Relaxed structures: P6/mmm MgB2(0001) on P63/mmc CuScO2(11-22)

8 cells of MgB2(0001) on 1 of CuScO2(11-22), with [1-100] along [1-100]; the film is strained by +4.7% and −3.6% in the plane and +0.2% along its normal. The learned potential PET-MAD placed the film on the substrate, for up to three pairs of terminations. DFT then relaxed up to 6 Å on each side of the interface, with the rest of the substrate held and the rest of the film rigid, and the same atoms of each slab alone.

The interface (64 B, 24 Cu, 32 Mg, 48 O and 24 Sc atoms), relaxed in r2SCAN+rVV10:
192
Lattice="5.5636 0 0 0 11.8228 0 0 0 44.8" pbc="T T F"
O 4.513 3.872 6.823
O 3.88 9.638 6.841
Sc 2.819 4.639 7.175
Sc 0 10.66 7.223
Cu 4.267 7.887 7.347
O 1.731 11.648 7.347
O 1.131 5.778 7.35
Cu 1.057 7.474 7.881
Cu 1.812 1.518 7.97
O 1.848 3.305 8.329
O 0.945 9.256 8.319
Sc 5.545 4.376 8.388
Sc 2.788 10.311 8.467
O 3.688 5.344 8.9
O 4.651 11.262 8.886
Cu 4.658 1.198 9.406
Cu 3.642 7.057 9.492
O 4.635 2.954 9.85
O 3.716 8.846 9.872
Sc 2.768 3.892 10.157
Sc 0.011 9.823 10.185
O 0.945 4.902 10.407
O 1.857 10.805 10.388
Cu 1.85 0.743 10.874
Cu 0.963 6.645 10.908
O 1.852 2.489 11.41
O 0.93 8.411 11.4
Sc 0 3.508 11.626
Sc 2.779 9.418 11.658
O 3.709 4.473 11.941
O 4.636 10.384 11.941
Cu 4.636 0.317 12.437
Cu 3.709 6.228 12.437
O 4.636 2.073 12.933
O 3.709 7.984 12.933
Sc 2.782 3.054 13.21
Sc 0 8.966 13.21
O 0.927 4.036 13.487
O 1.855 9.947 13.487
Cu 0.927 5.792 13.982
Cu 1.855 11.703 13.982
O 1.855 1.637 14.478
O 0.927 7.548 14.478
Sc 0 2.618 14.755
Sc 2.782 8.53 14.755
O 3.709 3.6 15.033
O 4.636 9.511 15.033
Cu 3.709 5.356 15.528
Cu 4.636 11.267 15.528
O 4.636 1.2 16.024
O 3.709 7.112 16.024
Sc 2.782 2.182 16.301
Sc 0 8.093 16.301
O 0.927 3.163 16.578
O 1.855 9.075 16.578
Cu 0.927 4.919 17.074
Cu 1.855 10.831 17.074
O 1.855 0.764 17.57
O 0.927 6.675 17.57
Sc 0 1.745 17.847
Sc 2.782 7.657 17.847
O 3.709 2.727 18.124
O 4.636 8.638 18.124
Cu 3.709 4.483 18.619
Cu 4.636 10.394 18.619
O 4.651 0.324 19.115
O 3.705 6.244 19.101
Sc 2.792 1.294 19.376
Sc 5.555 7.226 19.383
O 0.929 2.268 19.67
O 1.856 8.204 19.668
Cu 0.967 4.043 20.021
Cu 1.832 9.972 20.058
O 0.955 5.784 20.524
O 1.837 11.71 20.585
Sc 2.771 6.8 20.926
Sc 0.013 0.888 20.951
O 3.699 1.735 21.242
O 4.654 7.665 21.251
Cu 3.673 3.509 21.495
Cu 4.66 9.405 21.74
O 3.682 5.222 22.027
O 4.632 11.18 22.139
Sc 2.751 0.219 22.412
Sc 0.011 6.024 22.365
O 0.947 1.258 22.845
O 1.815 7.053 22.794
O 0.986 4.458 23.204
O 1.802 10.484 23.167
Sc 2.604 5.459 23.755
Sc 0.207 11.436 23.829
Cu 1.937 8.689 23.907
O 4.511 6.701 24.128
Cu 0.79 2.782 24.206
O 3.773 0.377 24.694
Cu 4.935 8.62 24.691
B 4.673 6.419 25.485
B 4.43 1.437 25.554
B 3.057 11.304 25.621
B 2.998 8.987 25.727
B 0.604 1.24 25.862
B 3.36 2.712 25.967
B 0.642 4.075 25.978
B 4.447 4.129 26.014
B 0.727 6.945 26.04
B 1.368 8.538 25.951
B 4.224 9.998 26.032
B 0.454 10.052 26.014
B 1.384 11.532 25.99
B 1.653 2.653 26.072
B 1.685 5.565 26.122
B 3.373 5.457 26.152
Mg 2.413 1.145 27.727
Mg 5.252 2.612 27.748
Mg 2.482 4.091 27.815
Mg 5.254 5.567 27.799
Mg 2.434 7.078 27.75
Mg 5.225 8.542 27.759
Mg 2.373 10.049 27.772
Mg 5.227 11.504 27.751
B 0.57 1.15 29.496
B 4.322 1.151 29.477
B 1.543 2.622 29.514
B 3.356 2.62 29.507
B 0.569 4.101 29.521
B 4.328 4.103 29.528
B 1.541 5.589 29.527
B 3.358 5.588 29.53
B 0.579 7.061 29.487
B 4.317 7.064 29.479
B 1.545 8.547 29.493
B 3.35 8.546 29.474
B 0.567 10.019 29.506
B 4.322 10.024 29.495
B 1.54 11.503 29.5
B 3.352 11.497 29.483
Mg 2.448 1.152 31.273
Mg 5.23 2.63 31.273
Mg 2.448 4.107 31.273
Mg 5.23 5.585 31.273
Mg 2.448 7.063 31.273
Mg 5.23 8.541 31.273
Mg 2.448 10.019 31.273
Mg 5.23 11.497 31.273
B 0.593 1.152 33.022
B 4.303 1.152 33.022
B 1.521 2.63 33.022
B 3.375 2.63 33.022
B 0.593 4.107 33.022
B 4.303 4.107 33.022
B 1.521 5.585 33.022
B 3.375 5.585 33.022
B 0.593 7.063 33.022
B 4.303 7.063 33.022
B 1.521 8.541 33.022
B 3.375 8.541 33.022
B 0.593 10.019 33.022
B 4.303 10.019 33.022
B 1.521 11.497 33.022
B 3.375 11.497 33.022
Mg 2.447 1.154 34.721
Mg 5.229 2.632 34.721
Mg 2.447 4.11 34.721
Mg 5.229 5.588 34.721
Mg 2.447 7.066 34.721
Mg 5.229 8.543 34.721
Mg 2.447 10.021 34.721
Mg 5.229 11.499 34.721
B 0.598 1.152 36.462
B 4.301 1.152 36.464
B 1.519 2.63 36.464
B 3.38 2.63 36.462
B 0.598 4.108 36.462
B 4.301 4.108 36.464
B 1.519 5.585 36.464
B 3.38 5.586 36.462
B 0.598 7.064 36.462
B 4.301 7.063 36.464
B 1.519 8.541 36.464
B 3.38 8.542 36.462
B 0.598 10.019 36.462
B 4.301 10.019 36.464
B 1.519 11.497 36.464
B 3.38 11.497 36.462
Mg 2.45 1.152 38.102
Mg 5.231 2.63 38.102
Mg 2.45 4.108 38.102
Mg 5.231 5.586 38.102
Mg 2.45 7.064 38.102
Mg 5.231 8.541 38.102
Mg 2.45 10.019 38.102
Mg 5.231 11.497 38.102

The slab of P63/mmc CuScO2(11-22) alone (24 Cu, 48 O and 24 Sc atoms), relaxed in r2SCAN+rVV10:
96
Lattice="5.5636 0 0 0 11.8228 0 0 0 30.72" pbc="T T F"
O 4.513 3.872 6.656
O 3.88 9.638 6.674
Sc 2.819 4.639 7.007
Sc 0 10.66 7.056
O 1.131 5.778 7.183
Cu 4.267 7.887 7.179
O 1.731 11.648 7.18
Cu 1.057 7.474 7.714
Cu 1.812 1.518 7.803
O 1.848 3.305 8.162
Sc 5.545 4.376 8.221
O 0.945 9.256 8.152
Sc 2.788 10.311 8.3
O 3.688 5.344 8.733
O 4.651 11.262 8.719
Cu 4.658 1.198 9.239
Cu 3.642 7.057 9.325
O 4.635 2.954 9.682
O 3.716 8.846 9.705
Sc 2.768 3.892 9.99
Sc 0.011 9.823 10.018
O 0.945 4.902 10.24
O 1.857 10.805 10.221
Cu 1.85 0.743 10.707
Cu 0.963 6.645 10.741
O 1.852 2.489 11.243
O 0.93 8.411 11.233
Sc 0 3.508 11.459
Sc 2.779 9.418 11.49
O 3.709 4.473 11.774
O 4.636 10.384 11.774
Cu 4.636 0.317 12.27
Cu 3.709 6.228 12.27
O 4.636 2.073 12.765
O 3.709 7.984 12.765
Sc 2.782 3.054 13.042
Sc 0 8.966 13.042
O 0.927 4.036 13.319
O 1.855 9.947 13.319
Cu 0.927 5.792 13.815
Cu 1.855 11.703 13.815
O 1.855 1.637 14.311
O 0.927 7.548 14.311
Sc 0 2.618 14.588
Sc 2.782 8.53 14.588
O 3.709 3.6 14.865
O 4.636 9.511 14.865
Cu 3.709 5.356 15.361
Cu 4.636 11.267 15.361
O 4.636 1.2 15.857
O 3.709 7.112 15.857
Sc 2.782 2.182 16.134
Sc 0 8.093 16.134
O 0.927 3.163 16.411
O 1.855 9.075 16.411
Cu 0.927 4.919 16.907
Cu 1.855 10.831 16.907
O 1.855 0.764 17.402
O 0.927 6.675 17.402
Sc 0 1.745 17.679
Sc 2.782 7.657 17.679
O 3.709 2.727 17.956
O 4.636 8.638 17.956
Cu 3.709 4.483 18.452
Cu 4.636 10.394 18.452
O 4.642 0.325 18.936
O 3.699 6.238 18.936
Sc 5.562 7.2 19.223
Sc 2.783 1.291 19.254
O 0.934 2.309 19.485
O 1.845 8.212 19.495
Cu 0.929 4.053 20.019
Cu 1.814 9.974 19.979
O 0.919 5.813 20.498
O 1.84 11.715 20.482
Sc 0.015 0.905 20.729
Sc 2.764 6.79 20.704
O 3.711 1.841 21.045
O 4.624 7.774 21.013
Cu 4.696 9.555 21.403
Cu 3.682 3.603 21.463
O 3.686 5.354 22
O 4.661 11.271 21.976
Sc 5.55 6.298 22.416
Sc 2.803 0.418 22.49
O 0.933 1.485 22.567
O 1.828 7.358 22.567
Cu 0.977 3.273 22.905
Cu 1.74 9.138 22.988
O 1.052 4.963 23.521
Cu 4.083 8.709 23.535
O 1.65 10.824 23.515
Sc 5.532 0.137 23.702
Sc 2.774 5.956 23.666
O 4.46 6.968 24.047
O 3.831 0.884 24.075

The strained slab of P6/mmm MgB2(0001) alone (64 B and 32 Mg atoms), relaxed in r2SCAN+rVV10:
96
Lattice="5.5636 0 0 0 11.8228 0 0 0 25.6" pbc="T T F"
B 0.245 0.724 6.687
B 1.859 3.074 6.688
B 4.641 6.629 6.689
B 3.027 8.993 6.688
B 4.198 1.112 6.788
B 3.471 2.685 6.788
B 0.629 4.084 6.834
B 4.455 4.177 6.846
B 1.672 5.534 6.846
B 3.41 5.623 6.834
B 0.686 7.025 6.785
B 1.418 8.596 6.784
B 4.259 9.998 6.834
B 0.433 10.088 6.846
B 3.213 11.444 6.846
B 1.476 11.538 6.834
Mg 2.415 1.204 8.504
Mg 5.255 2.594 8.504
Mg 2.48 7.119 8.49
Mg 5.19 8.503 8.491
Mg 2.542 4.154 8.666
Mg 5.328 5.557 8.669
Mg 2.341 10.064 8.67
Mg 5.128 11.468 8.667
B 0.565 1.164 10.332
B 4.31 1.172 10.344
B 1.541 2.635 10.332
B 3.359 2.627 10.344
B 4.342 4.107 10.345
B 1.561 5.605 10.344
B 0.577 7.084 10.342
B 4.324 7.076 10.329
B 1.528 8.537 10.342
B 3.346 8.546 10.329
B 0.545 10.017 10.344
B 3.328 11.515 10.345
B 0.58 4.101 10.356
B 3.361 5.61 10.356
B 4.308 10.012 10.356
B 1.526 11.521 10.356
Mg 2.444 1.16 12.118
Mg 5.225 2.638 12.118
Mg 2.444 4.116 12.118
Mg 5.225 5.594 12.118
Mg 2.444 7.072 12.118
Mg 5.225 8.55 12.118
Mg 2.444 10.027 12.118
Mg 5.225 11.505 12.118
B 0.589 1.16 13.867
B 4.298 1.16 13.867
B 1.516 2.638 13.867
B 3.371 2.638 13.867
B 0.589 4.116 13.867
B 4.298 4.116 13.867
B 1.516 5.594 13.867
B 3.371 5.594 13.867
B 0.589 7.072 13.867
B 4.298 7.072 13.867
B 1.516 8.55 13.867
B 3.371 8.55 13.867
B 0.589 10.027 13.867
B 4.298 10.027 13.867
B 1.516 11.505 13.867
B 3.371 11.505 13.867
Mg 2.443 1.163 15.566
Mg 5.225 2.641 15.566
Mg 2.443 4.119 15.566
Mg 5.225 5.596 15.566
Mg 2.443 7.074 15.566
Mg 5.225 8.552 15.566
Mg 2.443 10.03 15.566
Mg 5.225 11.508 15.566
B 0.594 1.161 17.306
B 4.296 1.161 17.309
B 1.515 2.638 17.309
B 3.376 2.639 17.306
B 0.594 4.117 17.306
B 4.296 4.116 17.309
B 1.515 5.594 17.309
B 3.376 5.595 17.306
B 0.594 7.072 17.306
B 4.296 7.072 17.309
B 1.515 8.55 17.309
B 3.376 8.55 17.306
B 0.594 10.028 17.306
B 4.296 10.028 17.309
B 1.515 11.505 17.309
B 3.376 11.506 17.306
Mg 2.445 1.161 18.947
Mg 5.227 2.639 18.947
Mg 2.445 4.117 18.947
Mg 5.227 5.594 18.947
Mg 2.445 7.072 18.947
Mg 5.227 8.55 18.947
Mg 2.445 10.028 18.947
Mg 5.227 11.506 18.947

The interface (64 B, 24 Cu, 32 Mg, 48 O and 24 Sc atoms), relaxed in r2SCAN+rVV10:
192
Lattice="5.5636 0 0 0 11.8228 0 0 0 46.08" pbc="T T F"
O 4.543 3.931 6.907
Sc 2.82 4.625 7.277
O 1.181 5.812 7.501
Cu 1.123 7.498 8.121
O 1.849 3.303 8.431
Sc 5.557 4.463 8.468
O 1.054 9.278 8.482
Sc 2.765 10.222 8.848
Cu 1.174 1.664 9.006
O 3.693 5.338 8.999
O 4.47 11.265 9.014
Cu 4.479 1.16 9.547
Cu 3.62 7.079 9.506
O 4.62 2.931 9.959
O 3.703 8.849 9.954
Sc 5.55 9.865 10.125
Sc 2.771 3.968 10.254
O 0.931 4.913 10.529
O 1.854 10.834 10.531
Cu 0.945 6.681 10.977
Cu 1.916 0.735 11.091
O 1.852 2.501 11.511
O 0.919 8.442 11.489
Sc 5.552 3.533 11.735
Sc 2.78 9.374 11.812
O 4.625 10.382 12.043
O 3.703 4.476 12.065
Cu 4.606 0.314 12.544
Cu 3.703 6.229 12.54
O 4.636 2.073 13.028
O 3.709 7.984 13.028
Sc 2.782 3.054 13.305
Sc 0 8.966 13.305
O 0.927 4.036 13.582
O 1.855 9.947 13.582
Cu 0.927 5.792 14.078
Cu 1.855 11.703 14.078
O 1.855 1.637 14.574
O 0.927 7.548 14.574
Sc 0 2.618 14.851
Sc 2.782 8.53 14.851
O 3.709 3.6 15.128
O 4.636 9.511 15.128
Cu 3.709 5.356 15.623
Cu 4.636 11.267 15.623
O 4.636 1.2 16.119
O 3.709 7.112 16.119
Sc 2.782 2.182 16.396
Sc 0 8.093 16.396
O 0.927 3.163 16.673
O 1.855 9.075 16.673
Cu 0.927 4.919 17.169
Cu 1.855 10.831 17.169
O 1.855 0.764 17.665
O 0.927 6.675 17.665
Sc 0 1.745 17.942
Sc 2.782 7.657 17.942
O 3.709 2.727 18.219
O 4.636 8.638 18.219
Cu 3.709 4.483 18.715
Cu 4.636 10.394 18.715
O 4.636 0.328 19.21
O 3.709 6.239 19.21
Sc 2.782 1.309 19.488
Sc 0 7.221 19.488
O 0.927 2.291 19.765
O 1.855 8.202 19.765
Cu 0.916 4.039 20.273
Cu 1.843 9.961 20.256
O 0.924 5.811 20.73
O 1.865 11.707 20.74
Sc 0.009 0.842 21.033
Sc 2.769 6.81 21.004
O 3.724 1.811 21.298
O 4.631 7.781 21.287
Cu 3.729 3.584 21.696
Cu 4.713 9.52 21.78
O 3.71 5.363 22.154
O 4.691 11.231 22.348
Sc 5.548 6.387 22.522
Sc 2.819 0.343 22.685
O 0.962 1.349 22.883
O 1.855 7.277 22.886
Cu 0.944 3.126 23.102
Cu 1.74 9.05 23.304
O 0.915 4.848 23.626
O 1.718 10.778 23.747
Sc 2.777 5.686 23.951
Sc 0.046 0.018 24.105
O 3.893 1.056 24.223
O 4.601 6.683 24.378
O 3.705 4.041 24.632
Sc 5.318 4.93 25.295
Cu 4.004 2.337 25.566
Cu 5.004 8.1 25.629
O 1.56 5.899 26.106
B 0.803 6.855 26.949
B 2.076 4.837 27.006
B 0.706 9.291 27.048
B 3.745 11.069 27.038
B 2.103 11.389 26.979
B 0.899 0.645 27.067
B 4.73 0.71 27.081
B 4.603 9.575 27.131
B 1.908 8.196 27.248
B 1.977 2.091 27.269
B 0.966 3.533 27.282
B 4.73 3.54 27.299
B 3.8 5.05 27.326
B 4.601 6.56 27.288
B 3.665 8.069 27.285
B 3.731 2.1 27.481
Mg 2.839 9.587 28.929
Mg 0.066 10.999 28.869
Mg 0.057 2.107 28.991
Mg 2.821 3.622 29.028
Mg 0.044 5.071 29.007
Mg 2.853 6.587 28.989
Mg 0.006 8.038 29.023
Mg 2.848 0.662 29.062
B 4.726 0.648 30.73
B 0.956 0.653 30.723
B 1.923 5.099 30.746
B 3.75 5.098 30.747
B 0.962 6.574 30.727
B 1.935 8.056 30.721
B 3.741 8.058 30.731
B 0.957 9.538 30.707
B 4.724 9.536 30.715
B 1.925 10.998 30.713
B 3.757 11.003 30.707
B 1.933 2.136 30.77
B 3.744 2.142 30.767
B 0.96 3.618 30.755
B 4.716 3.614 30.77
B 4.712 6.573 30.752
Mg 2.834 0.662 32.509
Mg 0.052 2.14 32.509
Mg 2.834 3.618 32.509
Mg 0.052 5.096 32.509
Mg 2.834 6.573 32.509
Mg 0.052 8.051 32.509
Mg 2.834 9.529 32.509
Mg 0.052 11.007 32.509
B 0.98 0.662 34.257
B 4.689 0.662 34.257
B 1.907 2.14 34.257
B 3.761 2.14 34.257
B 0.98 3.618 34.257
B 4.689 3.618 34.257
B 1.907 5.096 34.257
B 3.761 5.096 34.257
B 0.98 6.573 34.257
B 4.689 6.573 34.257
B 1.907 8.051 34.257
B 3.761 8.051 34.257
B 0.98 9.529 34.257
B 4.689 9.529 34.257
B 1.907 11.007 34.257
B 3.761 11.007 34.257
Mg 2.834 0.665 35.956
Mg 0.052 2.142 35.956
Mg 2.834 3.62 35.956
Mg 0.052 5.098 35.956
Mg 2.834 6.576 35.956
Mg 0.052 8.054 35.956
Mg 2.834 9.532 35.956
Mg 0.052 11.01 35.956
B 0.984 0.663 37.697
B 4.687 0.662 37.7
B 1.905 2.14 37.7
B 3.766 2.141 37.697
B 0.984 3.618 37.697
B 4.687 3.618 37.7
B 1.905 5.096 37.7
B 3.766 5.096 37.697
B 0.984 6.574 37.697
B 4.687 6.574 37.7
B 1.905 8.051 37.7
B 3.766 8.052 37.697
B 0.984 9.53 37.697
B 4.687 9.529 37.7
B 1.905 11.007 37.7
B 3.766 11.008 37.697
Mg 2.836 0.663 39.338
Mg 0.054 2.14 39.338
Mg 2.836 3.618 39.338
Mg 0.054 5.096 39.338
Mg 2.836 6.574 39.338
Mg 0.054 8.052 39.338
Mg 2.836 9.53 39.338
Mg 0.054 11.008 39.338

The slab of P63/mmc CuScO2(11-22) alone (24 Cu, 48 O and 24 Sc atoms), relaxed in r2SCAN+rVV10:
96
Lattice="5.5636 0 0 0 11.8228 0 0 0 32" pbc="T T F"
O 4.543 3.931 6.533
Sc 2.82 4.625 6.902
O 1.181 5.812 7.127
Cu 1.123 7.498 7.746
O 1.849 3.303 8.057
Sc 5.557 4.463 8.094
O 1.054 9.278 8.108
Sc 2.765 10.222 8.473
Cu 1.174 1.664 8.632
O 3.693 5.338 8.624
O 4.47 11.265 8.639
Cu 3.62 7.079 9.132
Cu 4.479 1.16 9.172
O 4.62 2.931 9.584
O 3.703 8.849 9.58
Sc 5.55 9.865 9.751
Sc 2.771 3.968 9.88
O 0.931 4.913 10.154
O 1.854 10.834 10.156
Cu 0.945 6.681 10.602
Cu 1.916 0.735 10.716
O 1.852 2.501 11.137
O 0.919 8.442 11.115
Sc 5.552 3.533 11.36
Sc 2.78 9.374 11.438
O 3.703 4.476 11.691
O 4.625 10.382 11.669
Cu 4.606 0.314 12.17
Cu 3.703 6.229 12.166
O 4.636 2.073 12.653
O 3.709 7.984 12.653
Sc 2.782 3.054 12.931
Sc 0 8.966 12.931
O 0.927 4.036 13.208
O 1.855 9.947 13.208
Cu 0.927 5.792 13.703
Cu 1.855 11.703 13.703
O 1.855 1.637 14.199
O 0.927 7.548 14.199
Sc 0 2.618 14.476
Sc 2.782 8.53 14.476
O 3.709 3.6 14.753
O 4.636 9.511 14.753
Cu 3.709 5.356 15.249
Cu 4.636 11.267 15.249
O 4.636 1.2 15.745
O 3.709 7.112 15.745
Sc 2.782 2.182 16.022
Sc 0 8.093 16.022
O 0.927 3.163 16.299
O 1.855 9.075 16.299
Cu 0.927 4.919 16.795
Cu 1.855 10.831 16.795
O 1.855 0.764 17.29
O 0.927 6.675 17.29
Sc 0 1.745 17.567
Sc 2.782 7.657 17.567
O 3.709 2.727 17.845
O 4.636 8.638 17.845
Cu 3.709 4.483 18.34
Cu 4.636 10.394 18.34
O 4.636 0.328 18.836
O 3.709 6.239 18.836
Sc 2.782 1.309 19.113
Sc 0 7.221 19.113
O 0.927 2.291 19.39
O 1.855 8.202 19.39
Cu 0.918 4.042 19.887
Cu 1.856 9.956 19.899
O 0.92 5.798 20.364
O 1.859 11.716 20.378
Sc 0.002 0.88 20.606
Sc 2.778 6.747 20.668
O 3.714 1.851 20.931
O 4.629 7.763 20.914
Cu 4.648 9.522 21.342
Cu 3.722 3.604 21.462
O 3.71 5.372 21.929
O 4.633 11.255 21.889
Sc 5.542 6.355 22.161
Sc 2.792 0.435 22.294
O 1.86 7.372 22.445
O 0.92 1.415 22.461
Cu 0.894 3.19 22.848
Cu 1.802 9.152 22.825
O 0.97 4.919 23.384
O 1.73 10.85 23.387
Sc 5.557 0.019 23.554
O 3.879 1.01 23.94
Sc 2.816 5.938 23.908
O 4.681 6.893 24.035
Cu 3.861 2.779 24.319
Cu 0.712 7.964 24.558
O 3.824 4.474 24.934
Sc 0.026 5.419 25.069
O 1.655 6.514 25.462

The interface (64 B, 24 Cu, 32 Mg, 48 O and 24 Sc atoms), relaxed in r2SCAN+rVV10:
192
Lattice="5.5636 0 0 0 11.8228 0 0 0 46.08" pbc="T T F"
O 3.501 6.307 6.875
Cu 3.729 7.98 7.442
O 3.842 9.775 7.788
Sc 2.604 5.26 8.095
Sc 5.543 10.725 8.185
O 0.756 5.833 8.412
O 1.69 11.762 8.389
Cu 0.7 7.591 8.779
Cu 1.738 1.654 8.953
O 1.816 3.46 9.236
O 0.9 9.337 9.267
Sc 2.766 10.338 9.43
Sc 0.064 4.545 9.722
O 3.706 5.349 9.851
O 4.62 11.309 9.864
Cu 3.751 7.144 10.29
Cu 4.682 1.225 10.382
O 4.667 2.988 10.814
O 3.706 8.894 10.81
Sc 2.805 3.872 11.078
Sc 5.557 9.844 11.133
O 1.845 10.821 11.372
O 0.98 4.925 11.453
Cu 1.839 0.753 11.852
Cu 0.955 6.679 11.936
O 1.855 2.506 12.367
O 0.923 8.438 12.367
Sc 2.782 9.416 12.609
Sc 0 3.479 12.677
O 3.709 4.473 12.913
O 4.636 10.384 12.913
Cu 4.636 0.317 13.409
Cu 3.709 6.228 13.409
O 4.636 2.073 13.904
O 3.709 7.984 13.904
Sc 2.782 3.054 14.182
Sc 0 8.966 14.182
O 0.927 4.036 14.459
O 1.855 9.947 14.459
Cu 0.927 5.792 14.954
Cu 1.855 11.703 14.954
O 1.855 1.637 15.45
O 0.927 7.548 15.45
Sc 0 2.618 15.727
Sc 2.782 8.53 15.727
O 3.709 3.6 16.004
O 4.636 9.511 16.004
Cu 3.709 5.356 16.5
Cu 4.636 11.267 16.5
O 4.636 1.2 16.996
O 3.709 7.112 16.996
Sc 2.782 2.182 17.273
Sc 0 8.093 17.273
O 0.927 3.163 17.55
O 1.855 9.075 17.55
Cu 0.927 4.919 18.046
Cu 1.855 10.831 18.046
O 1.855 0.764 18.541
O 0.927 6.675 18.541
Sc 0 1.745 18.818
Sc 2.782 7.657 18.818
O 3.709 2.727 19.096
O 4.636 8.638 19.096
Cu 3.709 4.483 19.591
Cu 4.636 10.394 19.591
O 4.648 0.322 20.106
O 3.699 6.243 20.078
Sc 2.787 1.303 20.33
Sc 5.544 7.256 20.38
O 0.926 2.283 20.636
O 1.849 8.217 20.635
Cu 0.947 4.058 21.008
Cu 1.867 9.96 21.154
O 0.908 5.797 21.524
O 1.828 11.737 21.59
Sc 2.76 6.779 21.869
Sc 5.559 0.935 21.959
O 3.698 1.833 22.159
O 4.605 7.735 22.212
Cu 3.612 3.598 22.478
Cu 4.547 9.511 22.69
O 3.618 5.295 23.08
O 4.601 11.295 23.247
Sc 2.718 0.403 23.355
Sc 5.513 6.007 23.388
O 1.732 7.204 23.726
O 0.942 1.4 23.805
Cu 1.995 9.038 23.758
O 1.037 4.586 24.226
O 1.849 10.738 24.29
Sc 2.594 5.646 24.854
Sc 0.211 11.605 24.939
Cu 0.908 2.864 25.237
O 4.473 6.711 25.223
Cu 0.731 7.897 25.437
O 5.28 9.802 26.001
B 4.579 7.06 26.596
B 0.897 9.835 26.891
B 4.06 9.782 26.857
B 4.335 0.938 27.023
B 3.283 2.438 27.04
B 4.388 3.824 27.037
B 0.517 0.954 27.098
B 1.568 2.341 27.127
B 0.555 3.824 27.08
B 3.118 4.796 27.125
B 3.383 8.255 27.133
B 3.331 11.346 27.097
B 1.522 5.254 27.188
B 0.73 6.783 27.181
B 1.655 8.26 27.225
B 1.594 11.365 27.154
Mg 5.187 5.312 28.787
Mg 2.447 0.912 28.873
Mg 5.218 2.369 28.861
Mg 2.426 6.769 28.884
Mg 5.258 8.271 28.857
Mg 2.469 9.79 28.867
Mg 5.211 11.279 28.87
Mg 2.356 3.799 29.02
B 0.544 0.894 30.635
B 4.305 0.895 30.636
B 3.329 2.363 30.645
B 0.534 3.854 30.638
B 4.306 3.853 30.631
B 1.513 5.332 30.647
B 3.338 5.327 30.631
B 0.553 6.802 30.608
B 4.311 6.802 30.587
B 1.527 8.287 30.622
B 3.338 8.286 30.605
B 0.557 9.762 30.607
B 4.306 9.763 30.61
B 1.524 11.241 30.629
B 3.334 11.24 30.632
B 1.515 2.358 30.657
Mg 2.425 0.893 32.399
Mg 5.207 2.37 32.399
Mg 2.425 3.848 32.399
Mg 5.207 5.326 32.399
Mg 2.425 6.804 32.399
Mg 5.207 8.282 32.399
Mg 2.425 9.76 32.399
Mg 5.207 11.238 32.399
B 0.571 0.893 34.148
B 4.28 0.893 34.148
B 1.498 2.37 34.148
B 3.353 2.37 34.148
B 0.571 3.848 34.148
B 4.28 3.848 34.148
B 1.498 5.326 34.148
B 3.353 5.326 34.148
B 0.571 6.804 34.148
B 4.28 6.804 34.148
B 1.498 8.282 34.148
B 3.353 8.282 34.148
B 0.571 9.76 34.148
B 4.28 9.76 34.148
B 1.498 11.238 34.148
B 3.353 11.238 34.148
Mg 2.425 0.895 35.847
Mg 5.207 2.373 35.847
Mg 2.425 3.851 35.847
Mg 5.207 5.329 35.847
Mg 2.425 6.806 35.847
Mg 5.207 8.284 35.847
Mg 2.425 9.762 35.847
Mg 5.207 11.24 35.847
B 0.576 0.893 37.588
B 4.278 0.893 37.591
B 1.496 2.371 37.591
B 3.357 2.371 37.588
B 0.576 3.849 37.588
B 4.278 3.848 37.591
B 1.496 5.326 37.591
B 3.357 5.327 37.588
B 0.576 6.805 37.588
B 4.278 6.804 37.591
B 1.496 8.282 37.591
B 3.357 8.283 37.588
B 0.576 9.76 37.588
B 4.278 9.76 37.591
B 1.496 11.238 37.591
B 3.357 11.238 37.588
Mg 2.427 0.893 39.229
Mg 5.209 2.371 39.229
Mg 2.427 3.849 39.229
Mg 5.209 5.327 39.229
Mg 2.427 6.804 39.229
Mg 5.209 8.282 39.229
Mg 2.427 9.76 39.229
Mg 5.209 11.238 39.229
